Relaxed structures from a DFT study of interstitial H in amorphous InGaZnO4

They can include metastable forms and reference structures, such as a clean host or a free molecule. Learned potentials proposed many of the starting structures, and made any amorphous part.

A periodic cell (24 Ga, 24 In, 96 O and 24 Zn atoms), relaxed in r2SCAN:
168
Lattice="12.9211 0 0 0 12.9211 0 0 0 12.9211" pbc="T T T"
Zn 11.962 5.255 0.04
O 3.623 12.294 0
O 11.381 3.343 0.085
Ga 8.808 6.855 0.091
O 5.576 7.504 0.326
O 8.483 3.678 0.427
O 2.621 6.644 0.376
O 9.053 11.561 0.39
In 3.629 4.719 0.51
Ga 3.897 8.128 0.719
O 1.322 11.007 0.742
Ga 10.06 0.095 0.821
O 11.369 9.729 0.935
O 6.412 1.434 1.236
O 5.704 4.899 1.2
Ga 7.962 2.28 1.402
O 3.455 2.455 1.372
In 12.04 7.834 1.399
Ga 12.547 11.018 1.355
In 7.447 9.967 1.488
O 0.444 2.541 1.605
O 4.133 9.767 1.562
O 11.694 12.689 1.583
O 12.729 5.831 1.676
O 8.051 6.423 1.727
O 9.57 1.563 1.883
In 3.01 11.433 1.926
Ga 6.131 6.725 2.007
In 11.393 2.869 2.224
Zn 1.633 6.494 2.27
Zn 4.81 1.441 2.448
Ga 1.976 3.103 2.389
O 2.728 4.794 2.432
O 4.031 7.211 2.48
O 0.915 8.367 2.469
O 6.43 8.514 2.77
Zn 9.308 5.767 2.92
O 3.586 0.088 3.077
O 8.853 9.789 3.055
O 6.566 11.147 3.098
O 10.79 7.281 3.226
O 12.795 10.885 3.198
O 10.6 4.431 3.3
In 4.331 8.996 3.569
Zn 12.135 5.707 3.72
Ga 1.016 9.6 3.827
In 12.329 12.777 3.771
O 4.906 2.659 3.906
Zn 3.705 5.914 3.94
O 5.956 6.081 3.907
O 2.692 10.435 3.877
Ga 9.927 8.695 4.039
O 11.778 1.863 4.063
O 1.819 2.655 4.146
O 1.043 6.067 4.242
Ga 7.252 9.518 4.244
O 8.951 12.877 4.292
Ga 7.277 12.269 4.358
In 6.125 4.117 4.572
O 8.253 5.121 4.638
Zn 10.075 1.253 4.976
O 8.366 8.087 4.984
In 3.131 12.5 5.041
Ga 3.382 2.905 5.095
Ga 7.281 6.686 5.127
O 1.048 12.836 5.119
O 3.336 7.545 5.168
O 5.526 9.306 5.238
O 10.705 9.76 5.293
O 5.872 12.893 5.38
O 4.018 4.645 5.453
Ga 1.538 7.269 5.495
O 0.629 8.868 5.501
In 0.233 2.832 5.551
O 11.967 4.588 5.627
O 7.647 10.803 5.653
O 11.302 12.596 5.668
In 9.883 4.516 5.807
O 3.647 1.392 6.114
In 9.627 11.385 6.197
O 9.745 2.543 6.311
O 6.612 3.314 6.382
Zn 4.705 7.934 6.568
In 5.648 11.051 6.621
Ga 12.894 12.669 6.639
O 1.945 3.406 6.737
O 6.461 6.736 6.78
O 3.55 11.435 6.751
In 5.774 1.453 6.915
O 11.064 7.148 6.926
In 11.922 9.103 6.875
O 0.038 1.5 7.198
Zn 12.39 5.71 7.198
O 1.264 6.511 7.206
In 2.969 5.128 7.274
O 8.668 12.847 7.398
Zn 6.924 4.9 7.503
O 8.911 5.344 7.514
O 0.349 11.153 7.575
Ga 9.086 1.67 7.761
Zn 2.56 1.869 7.786
O 3.946 6.798 8.005
O 5.507 9.442 7.966
O 10.671 10.487 7.965
Ga 9.629 6.962 8.086
Zn 2.223 11.019 8.095
O 5.849 12.527 8.192
Zn 6.759 8.014 8.366
O 4.528 2.008 8.529
O 12.023 4.339 8.519
O 8.581 8.393 8.6
O 7.554 2.033 8.741
Zn 12.122 2.385 8.691
Zn 1.633 7.778 8.754
O 2.744 9.318 8.874
O 12.718 8.578 9.005
O 2.268 0.444 9.07
O 10.355 1.67 9.096
Zn 7.503 12.869 9.124
O 3.108 4.328 9.265
O 6.178 4.827 9.254
Zn 9.395 9.991 9.337
Ga 4.441 9.478 9.499
In 12.295 10.655 9.504
In 4.358 0.134 9.595
O 10.38 6.551 9.732
Zn 7.788 3.657 9.862
Ga 11.022 4.849 9.951
In 4.395 6.277 9.956
In 4.861 3.344 10.084
O 8.969 11.873 10.127
O 11.959 12.647 10.149
O 5.549 8.081 10.193
Ga 10.264 0.325 10.329
Ga 0.821 0.41 10.33
O 0.36 2.394 10.274
O 2.138 6.575 10.322
O 1.199 11.344 10.299
In 1.357 4.359 10.426
O 4.218 11.084 10.453
O 9.6 3.889 10.614
In 11.659 7.73 10.821
O 10.746 9.665 10.789
O 12.464 5.302 11.082
O 6.48 12.857 11.095
O 4.351 1.602 11.229
O 6.666 3.211 11.461
O 4.705 4.999 11.589
O 7.609 6.175 11.796
In 2.361 10.813 11.841
Zn 7.884 11.683 11.768
Ga 1.824 7.499 11.876
Zn 6.643 8.288 11.864
O 9.876 1.085 12.044
O 3.087 8.874 12
O 1.046 0.678 12.16
Zn 6.151 1.487 12.166
Ga 9.767 2.989 12.186
Zn 5.212 11.561 12.151
O 2.066 3.605 12.263
O 0.156 8.046 12.265
Ga 6.531 4.852 12.444
Zn 0.229 2.465 12.504
O 6.586 10.353 12.496
In 2.869 1.428 12.63
Zn 9.978 9.883 12.574
O 10.645 6.805 12.813
O 8.46 8.681 12.83
